Relaxed surfaces of Ba3Lu4O9 (R3)

Miller indices refer to the conventional cell with roughly a = 6.0 Å, c = 24.7 Å. A slab's termination, or an adsorbate's site, needn't be the most stable one. Unless it was free, the lattice is the bulk crystal's, which may come from another functional.

A (02-27) slab (15 Ba, 20 Lu and 45 O atoms), relaxed in r2SCAN+rVV10 with the first 18 atoms held:
80
Lattice="5.9772 0 0 2.9886 20.4572 0 0 0 25.2074" pbc="T T F"
O 1.364 4.388 11.041
O 1.609 7.022 12.078
Lu 2.989 5.399 12.397
O 4.608 10.199 12.444
O 5.614 16.996 12.425
Ba 5.977 2.588 12.479
O 4.731 6.651 12.585
Lu 5.977 8.532 12.551
O 4.232 13.479 12.597
Ba 5.977 20.337 12.635
O 8.723 20.307 12.608
Lu 2.989 11.609 12.664
Ba 2.989 17.566 12.746
O 3.37 3.116 12.779
O 1.612 9.951 12.783
Lu 5.977 14.735 12.813
O 7.341 13.089 13.129
O 7.586 15.722 14.167
O 4.285 9.793 8.325
O 8.622 19.837 8.291
O 2.645 3.195 8.388
Ba 2.908 5.611 8.383
Lu 5.933 8.585 8.428
Lu 2.937 11.559 8.422
O 7.02 16.597 8.39
Ba 3.035 0.1 8.513
O 7.466 13.183 8.465
Lu 5.965 14.604 8.537
O 6.434 6.299 8.565
O 4.486 13.101 8.649
O 7.393 9.946 8.678
Lu 2.758 17.694 8.668
Ba 6.043 3.065 8.817
O 4.274 16.314 9.133
O 4.457 1.367 10.309
Ba 2.972 14.332 10.34
Lu 5.918 17.174 10.297
O 4.889 19.082 10.287
O 4.26 4.757 10.433
O 5.579 8.23 10.41
Ba 5.948 11.615 10.355
Lu 3.026 20.238 10.425
O 1.402 1.467 10.467
O 2.863 11.625 10.517
O 7.892 18.224 10.536
Lu 2.982 2.907 10.555
Ba 2.993 8.937 10.648
O 6.272 14.885 10.666
Lu 5.986 6.09 10.761
Lu 2.97 14.031 14.438
O 2.689 5.267 14.536
O 1.096 1.831 14.641
Ba 5.986 11.214 14.566
O 5.793 8.544 14.702
Lu 5.961 17.216 14.659
Ba 2.941 8.486 14.818
O 3.421 11.895 14.801
O 4.68 15.371 14.763
O 4.515 18.805 14.805
Lu 8.881 20.326 14.806
Lu 3.015 2.982 14.929
Ba 5.929 5.815 14.9
O 7.55 18.632 14.856
O 4.125 1.13 15.114
O 4.636 3.854 16.1
Ba 2.877 17.018 16.412
Lu 6.126 2.405 16.484
O 1.595 10.125 16.467
O 1.463 7.01 16.644
O 2.495 13.815 16.627
Lu 2.943 5.549 16.68
O 4.444 7.016 16.668
Ba 5.88 20.026 16.736
O 1.833 3.573 16.756
Lu 5.946 8.608 16.793
Lu 3.014 11.537 16.775
Ba 6.005 14.47 16.817
O 6.255 16.885 16.827
O 0.369 0.278 16.939
O 4.727 10.455 17.004

A (10-17) slab (12 Ba, 16 Lu and 36 O atoms), relaxed in r2SCAN+rVV10 with the first 26 atoms held:
64
Lattice="5.9772 0 0 -2.9886 14.63 0 0 0 27.2573" pbc="T T F"
O 3.37 2.093 11.81
Lu 2.989 4.219 11.88
Ba 2.989 8.335 11.974
Ba 2.989 12.409 12.129
Lu 0 14.527 12.088
Lu 0 10.239 12.247
O -0.243 12.383 12.159
Ba 0 1.81 12.348
Lu 0 5.911 12.462
O -0.363 8.033 12.553
O 1.244 4.043 13.143
O 4.352 4.588 13.515
O 1.62 14.352 13.504
O 1.612 0.069 13.742
O 1.609 9.814 13.771
O -1.246 10.333 14.126
O 0.381 6.367 14.731
Lu 0 8.493 14.801
Ba 0 12.609 14.895
Ba 2.989 2.053 15.05
Lu 0 4.17 15.009
O -0.243 2.027 15.08
Lu 2.989 14.512 15.168
Ba 2.989 6.083 15.269
Lu 2.989 10.185 15.383
O 2.626 12.306 15.474
Ba 0.505 3.554 7.924
O 1.778 0.995 8.163
O -0.8 5.782 8.22
O 5.074 1.845 8.739
O 3.177 12.3 8.771
O 2.816 8.032 9.016
Lu -2.86 14.582 9.025
Lu 3.383 5.868 9.237
Lu 3.015 10.204 9.235
Ba -0.073 12.403 9.42
Lu 3.184 1.688 9.535
Ba 0.189 7.677 9.548
O 2.62 3.85 9.562
O 1.203 14.346 10.232
O -1.417 10.093 10.552
O 1.538 10.317 10.653
O -1.763 14.569 10.781
O 4.435 5.825 11.015
O 1.697 6.141 11.185
O 4.264 8.222 16.059
O 1.512 8.635 16.349
O 1.685 4 16.413
O -1.317 14.563 16.545
O 4.688 4.326 16.82
O 4.693 0.014 16.975
O 3.345 10.623 17.64
Lu 2.717 12.729 17.722
Ba 0.029 1.958 17.813
Ba 0.111 6.708 17.759
Lu 3.238 8.459 17.912
Lu 3.003 4.162 17.98
O 2.68 6.294 18.167
Lu -0.155 14.468 18.253
O 2.917 2.094 18.537
O 0.845 12.56 18.561
O -1.017 8.481 19.051
O -1.848 13.43 19.112
Ba -0.75 11.002 19.488

A (11-26) slab (15 Ba, 20 Lu and 45 O atoms), relaxed in r2SCAN+rVV10 with the first 28 atoms held:
80
Lattice="10.3528 0 0 3.4509 10.1921 0 0 0 27.4763" pbc="T T F"
Ba 1.725 3.238 11.594
Lu 10.353 8.485 11.703
O 11.511 6.447 11.762
O 5.674 6.376 11.86
O 8.55 9.606 12.067
Lu 5.176 4.233 12.314
Ba 3.451 9.92 12.741
Ba 8.627 4.934 12.822
O 4.522 2.257 12.883
O 9.277 2.261 12.876
Lu 3.451 0.415 13.239
O 3.52 5.2 13.485
O 6.392 8.45 13.664
O 1.73 1.596 13.795
Lu 12.078 6.348 13.845
O 10.94 8.372 13.772
Ba 6.902 1.486 14.014
Lu 5.176 6.732 14.124
O 6.335 4.694 14.183
O 10.851 4.624 14.28
O 3.373 7.854 14.488
Lu 10.353 2.481 14.735
Ba 3.451 3.182 15.242
Ba 8.627 8.167 15.162
O 4.101 0.508 15.297
O 9.698 0.504 15.303
Lu 12.078 8.854 15.66
O 8.696 3.447 15.905
Ba 10.014 3.236 7.995
O 4.812 5.053 7.999
Ba 8.497 8.129 7.965
O 9.075 5.778 8.124
Lu 3.397 3.676 8.518
O 3.169 1.518 8.562
O 7.84 1.715 8.82
O 3.542 9.02 8.799
O 1.644 4.738 8.911
Lu 12.082 9.934 9.188
Ba 6.916 5.01 9.319
O 6.453 8.276 9.346
Lu 1.802 0.033 9.361
O 10.683 8.299 9.36
Ba 3.799 6.732 9.735
Lu 10.44 6.006 9.828
O 10.509 1.402 9.898
Ba 5.287 1.383 10.317
O 4.061 3.813 10.472
O 9.593 4.126 10.457
Lu 8.687 2.231 10.859
O 8.747 6.974 11.064
O 8.14 0.032 11.246
O 6.891 3.281 11.41
Lu 6.934 8.099 11.443
O 5.789 10.112 11.382
O 11.484 6.772 16.113
Lu 6.927 4.594 16.237
O 5.719 6.654 16.209
O 10.35 9.949 16.297
Ba 1.827 0.005 16.47
Lu 10.301 4.948 16.498
O 5.75 2.837 16.603
O 1.138 2.982 16.552
O 8.515 6.145 16.838
Lu 5.113 0.578 17.313
Ba 8.439 1.566 17.732
Ba 3.321 6.286 17.702
O 7.985 8.755 17.79
O 3.416 1.805 17.887
Lu 6.703 7.052 18.002
O 12.594 8.882 18.093
O 6.364 4.97 18.408
O 11.035 5.018 18.462
Ba 10.241 7.635 18.456
Lu 1.74 3.025 18.576
Lu 5.177 3.212 18.683
O 5.024 8.188 18.76
O 0.537 1.145 18.989
O 6.239 1.379 18.988
O 3.4 4.262 19.098
Lu 3.633 9.429 19.472

A (01-12) slab (9 Ba, 12 Lu and 27 O atoms), relaxed in r2SCAN+rVV10 with the first 16 atoms held:
48
Lattice="5.9772 0 0 0 8.9477 0 0 0 29.5316" pbc="T T F"
O 5.734 2.323 12.676
Ba 2.989 2.358 12.695
O 2.626 8.008 13.271
Ba 0 8.637 13.45
Lu 2.989 5.9 14.176
O 1.244 4.628 14.259
Lu 0 2.826 14.761
O 1.62 1.404 14.876
O 4.352 4.373 14.868
O 4.601 1.241 15.264
O 4.597 7.176 15.262
Lu 2.989 8.755 15.369
O 1.743 6.934 15.842
Lu 0 5.672 15.951
Ba 2.989 2.959 16.687
O 0.381 3.542 16.856
O 2.536 3.99 7.901
Ba 0.106 4.364 8.17
O 5.719 0.938 8.562
Ba 3.036 1.617 8.637
O 4.432 6.499 9.512
Lu 5.959 7.988 9.554
Lu 3.009 4.834 9.8
O 1.418 6.398 9.971
O 4.552 3.318 10.086
O 1.542 3.317 10.482
O 1.631 0.238 10.648
Lu 0.037 1.824 10.607
O 4.77 8.849 11.116
Lu 3 7.6 11.185
Ba 0.001 4.973 11.903
O 3.32 5.518 12.06
O 2.805 0.284 17.513
Ba 5.97 0.358 17.518
O 5.652 6.109 18.049
Ba 2.994 6.672 18.245
Lu 0.042 3.859 18.925
O 4.199 2.64 18.968
O 1.299 2.273 19.581
Lu 2.939 0.718 19.688
O 1.652 5.098 19.818
O 4.657 8.362 19.836
Lu 0.01 6.658 20.066
O 1.473 8.205 20.121
Lu 3.113 3.651 20.518
O 4.807 4.904 20.565
Ba 5.895 1.124 21.422
O 3.402 1.825 21.552

A (01-12) slab (9 Ba, 12 Lu and 27 O atoms), relaxed in r2SCAN+rVV10 with the first 16 atoms held:
48
Lattice="5.9772 0 0 0 8.9477 0 0 0 29.5518" pbc="T T F"
O 5.614 1.057 12.676
Ba 2.989 1.686 12.855
Lu 0 7.896 13.581
O 4.232 6.624 13.664
Lu 2.989 4.822 14.166
O 4.608 3.4 14.281
O 1.364 6.37 14.273
O 1.609 0.225 14.667
O 1.612 3.238 14.669
Lu 0 1.804 14.774
O 4.731 8.93 15.246
Lu 2.989 7.669 15.356
Ba 0 4.955 16.091
O 3.37 5.539 16.261
O 5.734 2.323 16.857
Ba 2.989 2.358 16.876
O 2.555 2.799 7.984
Ba 0.056 3.481 8.125
Lu 2.843 0.97 9.009
O 1.144 8.68 8.96
O 1.303 5.229 9.54
Lu 5.944 6.919 9.456
O 4.488 5.357 9.636
O 4.312 8.477 9.684
Lu 2.97 3.899 9.871
O 4.64 2.362 9.999
Lu 5.915 0.767 10.607
O 1.763 1.964 10.565
Ba 2.96 6.919 11.287
O 0.317 7.445 11.471
Ba 5.946 4.332 12.014
O 2.81 4.354 12.031
O 2.691 8.036 17.472
Ba 0.022 8.619 17.628
Lu 2.981 5.954 18.341
O 1.209 4.705 18.395
O 4.328 4.345 18.916
Lu 5.955 2.783 18.952
O 1.658 1.446 19.066
O 4.677 1.186 19.499
O 4.52 7.118 19.56
Lu 3.01 8.751 19.696
Lu 0.013 5.572 19.948
O 1.486 7.129 19.952
Ba 2.918 2.996 20.947
O 0.346 3.712 20.969
Ba 0.196 0.147 21.404
O 2.602 0.599 21.637
